Relaxed structures from a DFT study of Fe on Si's site at the Lomer edge dislocation in Si (Fd-3m)

They can include metastable forms and reference structures, such as a clean host or a free molecule. Learned potentials proposed many of the starting structures, and made any amorphous part.

The defect in the dipole's cell (FeSi559, charge +2, net moment 2.7 μB), relaxed in r2SCAN:
560
Lattice="19.118 -19.3038 -1.9265 19.1181 19.3038 1.9234 0 0 15.3992" pbc="T T T"
Si 19.146 -17.245 -0.002
Si 21.18 -15.868 -0.003
Si 17.311 -15.847 -0.003
Si 15.882 -11.683 -0.002
Si 19.617 -11.745 -0.003
Si 23.462 -11.737 -0.003
Si 12.098 -11.578 0
Si 21.543 -10.351 -0.003
Si 25.446 -10.376 -0.003
Si 10.189 -10.278 0
Si 14.027 -10.311 -0.002
Si 17.773 -10.322 -0.003
Si 8.274 -6.458 0.001
Si 12.117 -6.462 -0.001
Si 15.822 -6.313 -0.002
Si 19.533 -6.194 -0.003
Si 23.399 -6.174 -0.004
Si 27.355 -6.048 -0.004
Si 31.279 -6.047 -0.004
Si 10.197 -5.226 0
Si 6.49 -5.006 0.001
Si 13.903 -5.014 -0.001
Si 17.581 -4.818 -0.002
Si 21.403 -4.808 -0.003
Si 25.295 -4.752 -0.006
Si 33.336 -4.746 -0.004
Si 29.317 -4.587 -0.005
Si 9.01 -1.232 0
Si 11.393 -1.234 0.001
Si 5.411 -0.755 0.002
Si 14.994 -0.758 0.001
Si 1.535 -0.702 0.002
Si 18.877 -0.703 0.004
Si 22.765 -0.658 0.01
Si 35.895 -0.667 0
Si 26.707 -0.568 -0.016
Si 31.968 -0.564 -0.004
Si 18.83 -18.592 1.923
Si 17.551 -14.493 1.919
Si 21.379 -14.499 1.921
Si 19.509 -13.115 1.92
Si 23.385 -13.139 1.921
Si 15.795 -12.999 1.918
Si 10.192 -8.998 1.924
Si 14.037 -9.021 1.92
Si 17.778 -8.985 1.922
Si 21.547 -8.96 1.921
Si 25.448 -8.942 1.922
Si 29.315 -8.935 1.922
Si 8.261 -7.73 1.926
Si 12.127 -7.737 1.923
Si 15.885 -7.63 1.922
Si 19.626 -7.563 1.922
Si 23.469 -7.576 1.921
Si 27.378 -7.494 1.921
Si 10.198 -3.982 1.925
Si 6.589 -3.707 1.926
Si 13.809 -3.713 1.923
Si 17.394 -3.46 1.922
Si 21.228 -3.436 1.921
Si 25.178 -3.356 1.92
Si 33.464 -3.352 1.923
Si 29.323 -3.13 1.921
Si 8.512 -2.464 1.925
Si 11.888 -2.468 1.925
Si 4.986 -2.086 1.926
Si 15.413 -2.093 1.923
Si 19.213 -2.056 1.923
Si 23.08 -2.028 1.922
Si 35.561 -2.021 1.923
Si 27.08 -1.918 1.918
Si 31.567 -1.909 1.922
Si 7.938 1.902 1.924
Si 12.475 1.9 1.924
Si 3.918 2.027 1.924
Si 16.514 2.027 1.924
Si 20.454 2.068 1.924
Si 24.411 2.125 1.923
Fe 27.117 2.068 1.914
Si 34.409 2.105 1.922
Si 30.79 2.516 1.922
Si 10.204 3.114 1.924
Si 6.033 3.345 1.924
Si 14.382 3.344 1.925
Si 18.378 3.438 1.925
Si 22.302 3.486 1.923
Si 32.775 3.721 1.922
Si 28.807 3.752 1.924
Si 25.929 3.989 1.933
Si 8.257 7.479 1.924
Si 12.136 7.479 1.924
Si 16.045 7.568 1.924
Si 19.886 7.567 1.925
Si 23.606 7.654 1.924
Si 27.37 7.77 1.925
Si 10.196 8.92 1.923
Si 14.062 8.929 1.924
Si 17.959 8.958 1.925
Si 21.716 9.007 1.925
Si 25.451 9.036 1.925
Si 23.681 13.011 1.925
Si 16.112 13.134 1.924
Si 19.974 13.12 1.925
Si 18.107 14.504 1.925
Si 21.923 14.502 1.925
Si 19.187 -17.25 3.848
Si 21.203 -15.867 3.846
Si 17.37 -15.847 3.846
Si 15.878 -11.687 3.844
Si 19.615 -11.746 3.844
Si 23.462 -11.737 3.846
Si 12.08 -11.604 3.817
Si 21.542 -10.352 3.845
Si 25.446 -10.376 3.846
Si 14.012 -10.328 3.83
Si 17.77 -10.324 3.845
Si 12.117 -6.463 3.849
Si 15.822 -6.313 3.846
Si 19.533 -6.194 3.846
Si 23.399 -6.174 3.846
Si 27.355 -6.048 3.847
Si 31.279 -6.047 3.848
Si 10.197 -5.226 3.85
Si 13.903 -5.015 3.848
Si 17.581 -4.818 3.847
Si 21.403 -4.808 3.846
Si 25.296 -4.752 3.846
Si 33.336 -4.747 3.849
Si 29.318 -4.587 3.848
Si 9.01 -1.231 3.849
Si 11.393 -1.233 3.848
Si 5.41 -0.754 3.85
Si 14.994 -0.757 3.846
Si 1.533 -0.701 3.849
Si 18.875 -0.704 3.843
Si 22.76 -0.66 3.836
Si 35.893 -0.667 3.846
Si 26.698 -0.56 3.845
Si 31.964 -0.565 3.848
Si 7.545 0.553 3.849
Si 12.858 0.551 3.849
Si 3.595 0.674 3.849
Si 16.811 0.67 3.848
Si 20.701 0.709 3.848
Si 34.074 0.758 3.848
Si 10.198 4.572 3.849
Si 6.164 4.741 3.848
Si 14.232 4.739 3.848
Si 18.133 4.804 3.846
Si 21.958 4.818 3.85
Si 32.982 5.017 3.839
Si 29.207 5.145 3.776
Si 8.231 6.032 3.848
Si 12.164 6.031 3.848
Si 16.125 6.164 3.847
Si 19.994 6.194 3.844
Si 31.146 6.4 3.808
Si 14.062 10.364 3.849
Si 16.038 11.733 3.85
Si 12.134 11.812 3.848
Si 20.302 17.258 3.849
Si 10.199 -10.268 3.856
Si 8.275 -6.458 3.852
Si 6.491 -5.007 3.851
Si 24.596 0.756 3.859
Si 28.167 1.224 3.872
Si 30.515 1.227 3.851
Si 25.591 5.12 3.916
Si 23.654 6.367 3.866
Si 27.397 6.529 3.875
Si 17.959 10.349 3.85
Si 21.721 10.338 3.853
Si 25.453 10.315 3.852
Si 23.608 11.7 3.851
Si 19.874 11.754 3.851
Si 18.29 15.872 3.85
Si 22.119 15.856 3.851
Si 18.837 -18.591 5.773
Si 17.569 -14.491 5.771
Si 21.388 -14.498 5.771
Si 19.521 -13.111 5.771
Si 23.39 -13.138 5.771
Si 15.815 -12.995 5.772
Si 10.199 -8.994 5.781
Si 14.031 -9.033 5.76
Si 17.777 -8.987 5.77
Si 21.546 -8.961 5.77
Si 25.448 -8.942 5.771
Si 29.315 -8.936 5.772
Si 8.263 -7.731 5.777
Si 12.132 -7.734 5.776
Si 15.88 -7.638 5.765
Si 19.625 -7.564 5.771
Si 23.468 -7.577 5.77
Si 27.377 -7.494 5.772
Si 10.199 -3.982 5.774
Si 6.588 -3.706 5.775
Si 13.81 -3.712 5.771
Si 17.394 -3.459 5.771
Si 21.23 -3.43 5.767
Si 25.174 -3.351 5.768
Si 33.462 -3.348 5.774
Si 29.324 -3.129 5.775
Si 8.512 -2.464 5.773
Si 11.889 -2.467 5.773
Si 4.986 -2.085 5.775
Si 15.413 -2.09 5.771
Si 19.211 -2.051 5.77
Si 23.08 -2.015 5.767
Si 35.559 -2.017 5.772
Si 27.083 -1.916 5.782
Si 31.564 -1.905 5.776
Si 7.94 1.901 5.774
Si 12.458 1.898 5.773
Si 3.933 2.025 5.774
Si 16.464 2.021 5.772
Si 20.324 2.05 5.771
Si 24.12 2.095 5.773
Si 34.504 2.093 5.771
Si 27.616 2.471 5.773
Si 30.983 2.48 5.769
Si 10.198 3.112 5.773
Si 6.04 3.345 5.773
Si 14.356 3.342 5.773
Si 18.308 3.435 5.773
Si 22.135 3.457 5.774
Si 25.706 3.729 5.778
Si 32.907 3.72 5.768
Si 29.291 3.996 5.762
Si 8.257 7.479 5.773
Si 12.136 7.478 5.773
Si 16.046 7.566 5.773
Si 19.889 7.563 5.773
Si 23.603 7.658 5.795
Si 27.384 7.789 5.799
Si 10.196 8.919 5.773
Si 14.063 8.929 5.773
Si 17.961 8.955 5.773
Si 21.713 9.009 5.783
Si 25.451 9.036 5.78
Si 23.681 13.011 5.777
Si 16.112 13.134 5.775
Si 19.974 13.12 5.777
Si 18.107 14.504 5.776
Si 21.923 14.502 5.776
Si 19.192 -17.25 7.698
Si 21.207 -15.867 7.697
Si 17.376 -15.845 7.697
Si 15.888 -11.684 7.698
Si 19.621 -11.744 7.697
Si 23.464 -11.737 7.697
Si 12.116 -11.563 7.7
Si 21.546 -10.35 7.696
Si 25.447 -10.376 7.697
Si 10.194 -10.282 7.7
Si 14.04 -10.299 7.699
Si 17.778 -10.32 7.698
Si 8.277 -6.456 7.7
Si 12.123 -6.459 7.699
Si 15.816 -6.324 7.696
Si 19.533 -6.194 7.695
Si 23.397 -6.173 7.694
Si 27.354 -6.048 7.697
Si 31.278 -6.047 7.698
Si 10.2 -5.225 7.699
Si 6.492 -5.005 7.7
Si 13.907 -5.011 7.697
Si 17.576 -4.824 7.695
Si 21.402 -4.805 7.693
Si 25.295 -4.749 7.695
Si 33.335 -4.746 7.699
Si 29.316 -4.588 7.699
Si 9.008 -1.233 7.699
Si 11.39 -1.235 7.699
Si 5.412 -0.755 7.7
Si 14.983 -0.761 7.697
Si 1.537 -0.702 7.7
Si 18.855 -0.711 7.697
Si 22.732 -0.669 7.696
Si 35.896 -0.666 7.698
Si 26.67 -0.556 7.695
Si 31.955 -0.548 7.697
Si 7.546 0.553 7.699
Si 12.851 0.551 7.698
Si 3.598 0.674 7.699
Si 16.796 0.67 7.698
Si 20.67 0.708 7.698
Si 24.543 0.762 7.699
Si 34.084 0.765 7.697
Si 28.119 1.235 7.703
Si 30.495 1.242 7.696
Si 10.197 4.571 7.698
Si 6.167 4.741 7.698
Si 14.226 4.739 7.698
Si 18.12 4.805 7.698
Si 21.933 4.815 7.698
Si 25.605 5.034 7.702
Si 33.007 5.019 7.695
Si 29.3 5.233 7.697
Si 8.232 6.032 7.698
Si 12.161 6.032 7.698
Si 16.118 6.165 7.699
Si 19.983 6.196 7.699
Si 23.678 6.32 7.701
Si 27.39 6.483 7.701
Si 31.219 6.467 7.694
Si 17.959 10.347 7.699
Si 21.719 10.339 7.707
Si 25.455 10.315 7.706
Si 14.062 10.363 7.699
Si 16.039 11.731 7.699
Si 23.608 11.7 7.703
Si 12.134 11.811 7.699
Si 19.872 11.755 7.703
Si 18.288 15.876 7.699
Si 22.118 15.859 7.699
Si 20.301 17.262 7.698
Si 18.838 -18.591 9.623
Si 17.57 -14.491 9.623
Si 21.388 -14.498 9.623
Si 19.521 -13.111 9.622
Si 23.39 -13.138 9.622
Si 15.815 -12.996 9.624
Si 10.199 -8.994 9.619
Si 14.032 -9.031 9.637
Si 17.779 -8.984 9.624
Si 21.546 -8.96 9.621
Si 25.447 -8.942 9.622
Si 29.315 -8.936 9.622
Si 8.264 -7.731 9.623
Si 12.132 -7.733 9.622
Si 15.881 -7.635 9.63
Si 19.627 -7.56 9.623
Si 23.468 -7.576 9.62
Si 27.377 -7.495 9.621
Si 10.198 -3.982 9.624
Si 6.588 -3.706 9.625
Si 13.808 -3.713 9.624
Si 17.388 -3.463 9.62
Si 21.221 -3.437 9.621
Si 25.168 -3.351 9.619
Si 33.46 -3.345 9.622
Si 29.317 -3.123 9.621
Si 8.511 -2.465 9.624
Si 11.887 -2.468 9.624
Si 4.986 -2.085 9.625
Si 15.409 -2.091 9.623
Si 19.204 -2.056 9.621
Si 23.067 -2.024 9.621
Si 35.56 -2.017 9.623
Si 27.066 -1.91 9.619
Si 31.562 -1.898 9.622
Si 7.94 1.901 9.624
Si 12.454 1.898 9.624
Si 3.935 2.025 9.624
Si 16.457 2.021 9.623
Si 20.314 2.05 9.623
Si 24.11 2.096 9.623
Si 34.511 2.096 9.622
Si 27.613 2.478 9.621
Si 30.992 2.474 9.623
Si 10.197 3.112 9.624
Si 6.041 3.345 9.623
Si 14.351 3.343 9.624
Si 18.301 3.436 9.624
Si 22.126 3.458 9.624
Si 25.7 3.729 9.625
Si 32.911 3.721 9.622
Si 29.301 3.988 9.624
Si 8.258 7.478 9.623
Si 12.135 7.478 9.624
Si 16.044 7.567 9.624
Si 19.884 7.564 9.625
Si 23.61 7.633 9.625
Si 27.379 7.758 9.624
Si 10.196 8.919 9.623
Si 14.062 8.928 9.624
Si 17.959 8.956 9.625
Si 21.721 8.995 9.625
Si 25.454 9.021 9.625
Si 23.681 13.014 9.625
Si 16.112 13.134 9.625
Si 19.972 13.124 9.625
Si 18.104 14.507 9.625
Si 21.922 14.505 9.624
Si 19.188 -17.25 11.549
Si 21.204 -15.868 11.547
Si 17.371 -15.847 11.548
Si 19.615 -11.745 11.548
Si 23.462 -11.737 11.547
Si 21.542 -10.351 11.547
Si 25.446 -10.376 11.547
Si 10.199 -10.269 11.544
Si 17.77 -10.323 11.548
Si 8.275 -6.458 11.549
Si 12.118 -6.462 11.55
Si 15.823 -6.311 11.55
Si 19.535 -6.19 11.549
Si 23.398 -6.174 11.545
Si 27.354 -6.048 11.545
Si 31.279 -6.047 11.545
Si 10.197 -5.226 11.549
Si 6.491 -5.006 11.55
Si 13.903 -5.013 11.549
Si 17.581 -4.815 11.549
Si 25.293 -4.752 11.542
Si 33.335 -4.745 11.546
Si 29.317 -4.588 11.543
Si 9.008 -1.233 11.549
Si 11.39 -1.235 11.55
Si 14.984 -0.76 11.548
Si 18.855 -0.712 11.547
Si 22.732 -0.67 11.548
Si 35.896 -0.665 11.548
Si 26.671 -0.558 11.543
Si 31.954 -0.548 11.548
Si 7.546 0.553 11.549
Si 12.851 0.551 11.549
Si 3.599 0.674 11.549
Si 16.796 0.67 11.549
Si 20.671 0.707 11.548
Si 24.544 0.761 11.545
Si 34.084 0.765 11.546
Si 28.118 1.235 11.54
Si 10.197 4.571 11.549
Si 6.167 4.741 11.549
Si 14.226 4.739 11.55
Si 21.933 4.815 11.549
Si 25.606 5.033 11.548
Si 33.007 5.019 11.549
Si 8.232 6.032 11.549
Si 12.161 6.032 11.549
Si 16.118 6.165 11.55
Si 23.679 6.319 11.548
Si 27.39 6.482 11.548
Si 21.719 10.339 11.544
Si 25.455 10.315 11.543
Si 14.063 10.362 11.549
Si 16.039 11.731 11.55
Si 23.608 11.7 11.547
Si 12.134 11.809 11.548
Si 19.872 11.755 11.548
Si 22.119 15.858 11.55
Si 20.302 17.261 11.549
Si 15.879 -11.687 11.552
Si 12.08 -11.604 11.582
Si 14.012 -10.328 11.566
Si 21.404 -4.802 11.55
Si 5.412 -0.755 11.55
Si 1.537 -0.702 11.551
Si 30.495 1.242 11.55
Si 18.12 4.805 11.55
Si 29.3 5.231 11.552
Si 19.983 6.196 11.55
Si 31.219 6.466 11.552
Si 17.959 10.347 11.55
Si 18.288 15.875 11.55
Si 27.383 7.788 13.449
Si 18.832 -18.593 13.473
Si 17.551 -14.493 13.475
Si 21.379 -14.499 13.473
Si 19.51 -13.114 13.473
Si 23.385 -13.139 13.472
Si 15.796 -12.999 13.476
Si 10.192 -8.998 13.475
Si 14.037 -9.02 13.476
Si 17.778 -8.984 13.472
Si 21.547 -8.96 13.471
Si 25.448 -8.942 13.471
Si 29.315 -8.936 13.471
Si 8.261 -7.73 13.474
Si 12.126 -7.737 13.474
Si 15.885 -7.63 13.473
Si 19.626 -7.563 13.472
Si 23.469 -7.576 13.47
Si 27.377 -7.494 13.47
Si 10.198 -3.982 13.474
Si 6.588 -3.707 13.475
Si 13.81 -3.712 13.474
Si 17.395 -3.456 13.474
Si 21.231 -3.428 13.477
Si 25.173 -3.355 13.468
Si 33.462 -3.348 13.471
Si 29.324 -3.13 13.466
Si 8.511 -2.464 13.474
Si 11.888 -2.467 13.475
Si 4.986 -2.085 13.475
Si 15.413 -2.09 13.474
Si 19.213 -2.049 13.476
Si 23.082 -2.014 13.477
Si 35.56 -2.017 13.473
Si 27.081 -1.925 13.452
Si 31.564 -1.904 13.468
Si 7.94 1.901 13.474
Si 12.458 1.898 13.475
Si 3.934 2.025 13.475
Si 16.464 2.021 13.475
Si 20.325 2.049 13.475
Si 24.122 2.093 13.472
Si 34.505 2.093 13.472
Si 27.616 2.467 13.47
Si 30.984 2.48 13.477
Si 10.198 3.112 13.474
Si 6.04 3.345 13.474
Si 14.356 3.342 13.475
Si 18.309 3.435 13.476
Si 22.136 3.456 13.474
Si 25.708 3.728 13.472
Si 32.907 3.72 13.476
Si 29.289 3.994 13.487
Si 8.257 7.478 13.474
Si 12.136 7.478 13.474
Si 16.046 7.566 13.475
Si 19.889 7.563 13.476
Si 23.606 7.656 13.455
Si 10.196 8.918 13.474
Si 14.063 8.928 13.475
Si 17.961 8.955 13.476
Si 21.715 9.007 13.468
Si 25.451 9.036 13.469
Si 23.681 13.011 13.473
Si 16.112 13.135 13.473
Si 19.974 13.121 13.474
Si 18.106 14.505 13.474
Si 21.923 14.503 13.474
Si 25.596 5.113 15.339
Si 7.545 0.553 15.399
Si 12.859 0.55 15.399
Si 3.596 0.673 15.399
Si 16.813 0.67 15.399
Si 20.704 0.709 15.399
Si 24.606 0.756 15.386
Si 34.078 0.757 15.395
Si 28.173 1.215 15.369
Si 30.518 1.225 15.394
Si 10.199 4.572 15.399
Si 6.164 4.741 15.398
Si 14.233 4.739 15.4
Si 18.133 4.804 15.402
Si 21.957 4.819 15.397
Si 32.982 5.016 15.404
Si 8.231 6.032 15.399
Si 12.164 6.031 15.4
Si 16.125 6.164 15.401
Si 19.993 6.194 15.405
Si 23.658 6.363 15.385
Si 31.147 6.4 15.437
Si 27.396 6.528 15.375
Si 17.959 10.349 15.399
Si 21.721 10.338 15.397
Si 25.454 10.315 15.397
Si 14.062 10.364 15.398
Si 16.038 11.732 15.398
Si 23.608 11.701 15.398
Si 12.134 11.811 15.397
Si 19.874 11.754 15.399
Si 18.288 15.875 15.4
Si 22.118 15.857 15.4
Si 20.301 17.26 15.399
Si 29.206 5.146 15.47
